Relaxed crystal structures

Ba3Cu2Sc2O5Se2 (I4/mmm), relaxed in r2SCAN+rVV10:
{"group": "I4/mmm", "cell": {"a": 4.165, "c": 27.587}, "sites": [["Ba", "2a", 0, 0, 0], ["Ba", "4e", 0, 0, 0.1424], ["Cu", "4d", 0, 0.5, 0.25], ["Sc", "4e", 0, 0, 0.4285], ["O", "2b", 0, 0, 0.5], ["O", "8g", 0, 0.5, 0.081], ["Se", "4e", 0, 0, 0.3007]]}

CsSc(SeO3)2 (P63mc), relaxed in r2SCAN+rVV10:
{"group": "P6_3mc", "cell": {"a": 5.648, "c": 12.961}, "sites": [["Cs", "2b", "1/3", "2/3", 0.734], ["Sc", "2b", "1/3", "2/3", 0.0296], ["Se", "2a", 0, 0, 0.1765], ["Se", "2b", "1/3", "2/3", 0.387], ["O", "6c", 0.1588, 0.8412, 0.1259], ["O", "6c", 0.5089, 0.4911, 0.9398]]}

Tl3ScO3 (P21/m), relaxed in r2SCAN+rVV10:
{"group": "P2_1/m", "cell": {"a": 7.708, "b": 3.289, "c": 11.001, "beta": 112.48}, "sites": [["Sc", "2e", 0.8297, 0.25, 0.8905], ["O", "2e", 0.0235, 0.75, 0.8991], ["O", "2e", 0.661, 0.75, 0.898], ["O", "2e", 0.7152, 0.25, 0.6864], ["Tl", "2e", 0.9063, 0.75, 0.6285], ["Tl", "2e", 0.4619, 0.75, 0.6558], ["Tl", "2e", 0.7148, 0.75, 0.1241]]}

Tl5ScO4 (C2/m), relaxed in r2SCAN+rVV10:
{"group": "C2/m", "cell": {"a": 10.67, "b": 10.762, "c": 7.911, "beta": 109.53}, "sites": [["Sc", "4g", 0, 0.2471, 0], ["Tl", "4i", 0.7681, 0, 0.9802], ["Tl", "4i", 0.0934, 0, 0.3632], ["Tl", "4i", 0.578, 0, 0.3011], ["Tl", "8j", 0.8323, 0.2516, 0.3316], ["O", "8j", 0.9533, 0.142, 0.1764], ["O", "8j", 0.6532, 0.1439, 0.1244]]}

Tl5ScO4 (P2/c), relaxed in r2SCAN+rVV10:
{"group": "P2/c", "cell": {"a": 8.81, "b": 7.994, "c": 5.779, "beta": 100.23}, "sites": [["Sc", "2e", 0, 0.1004, 0.25], ["Tl", "2e", 0, 0.6418, 0.25], ["Tl", "4g", 0.3261, 0.1164, 0.9852], ["Tl", "4g", 0.3051, 0.3629, 0.4974], ["O", "4g", 0.1335, 0.0921, 0.602], ["O", "4g", 0.1557, 0.2736, 0.1609]]}

Tl5ScO4 (C2/c), relaxed in r2SCAN+rVV10:
{"group": "C2/c", "cell": {"a": 17.118, "b": 8.181, "c": 5.744, "beta": 90.54}, "sites": [["Sc", "4e", 0, 0.0962, 0.25], ["Tl", "4e", 0, 0.6527, 0.25], ["Tl", "8f", 0.1668, 0.106, 0.9012], ["Tl", "8f", 0.1507, 0.3622, 0.4158], ["O", "8f", 0.0661, 0.0932, 0.571], ["O", "8f", 0.0806, 0.2613, 0.1137]]}

Tl5ScO4 (P21/m), relaxed in r2SCAN+rVV10:
{"group": "P2_1/m", "cell": {"a": 7.49, "b": 3.318, "c": 16.333, "beta": 90.97}, "sites": [["Sc", "2e", 0.8827, 0.25, 0.9327], ["O", "2e", 0.0745, 0.75, 0.9378], ["O", "2e", 0.7029, 0.75, 0.937], ["O", "2e", 0.8783, 0.25, 0.8054], ["O", "2e", 0.3112, 0.25, 0.4661], ["Tl", "2e", 0.1082, 0.75, 0.7718], ["Tl", "2e", 0.64, 0.75, 0.7818], ["Tl", "2e", 0.6398, 0.75, 0.0792], ["Tl", "2e", 0.6182, 0.25, 0.4181], ["Tl", "2e", 0.1245, 0.75, 0.4066]]}

Tl5ScO4 (P21/m), relaxed in r2SCAN+rVV10:
{"group": "P2_1/m", "cell": {"a": 7.574, "b": 3.321, "c": 15.884, "beta": 90.66}, "sites": [["Tl", "2e", 0.1055, 0.25, 0.0907], ["Tl", "2e", 0.1385, 0.25, 0.4207], ["Tl", "2e", 0.1601, 0.25, 0.7228], ["Tl", "2e", 0.3689, 0.25, 0.9165], ["Tl", "2e", 0.6257, 0.25, 0.735], ["Sc", "2e", 0.6092, 0.25, 0.4297], ["O", "2e", 0.2136, 0.25, 0.5673], ["O", "2e", 0.5808, 0.25, 0.5633], ["O", "2e", 0.6043, 0.25, 0.2993], ["O", "2e", 0.8149, 0.25, 0.0255]]}

Tl3Hg2ScO3 (P21/m), relaxed in r2SCAN+rVV10:
{"group": "P2_1/m", "cell": {"a": 7.496, "b": 3.298, "c": 14.752, "beta": 90.53}, "sites": [["Sc", "2e", 0.8816, 0.25, 0.9266], ["O", "2e", 0.074, 0.75, 0.9304], ["O", "2e", 0.7016, 0.75, 0.9321], ["O", "2e", 0.8789, 0.25, 0.7857], ["Tl", "2e", 0.1033, 0.75, 0.744], ["Tl", "2e", 0.64, 0.75, 0.7568], ["Tl", "2e", 0.6396, 0.75, 0.0893], ["Hg", "2e", 0.1385, 0.75, 0.4352], ["Hg", "2e", 0.61, 0.75, 0.4196]]}

Tl3Hg3ScO3 (C2/m), relaxed in r2SCAN+rVV10:
{"group": "C2/m", "cell": {"a": 34.4, "b": 3.302, "c": 7.381, "beta": 96.33}, "sites": [["Sc", "4i", 0.219, 0.5, 0.8627], ["O", "4i", 0.2198, 0, 0.0559], ["O", "4i", 0.2218, 0, 0.6786], ["O", "4i", 0.158, 0.5, 0.8305], ["Tl", "4i", 0.1411, 0, 0.0536], ["Tl", "4i", 0.1425, 0, 0.5867], ["Tl", "4i", 0.2896, 0, 0.648], ["Hg", "4i", 0.4372, 0, 0.2195], ["Hg", "4i", 0.4342, 0, 0.7153], ["Hg", "2a", 0, 0, 0], ["Hg", "2c", 0, 0, 0.5]]}
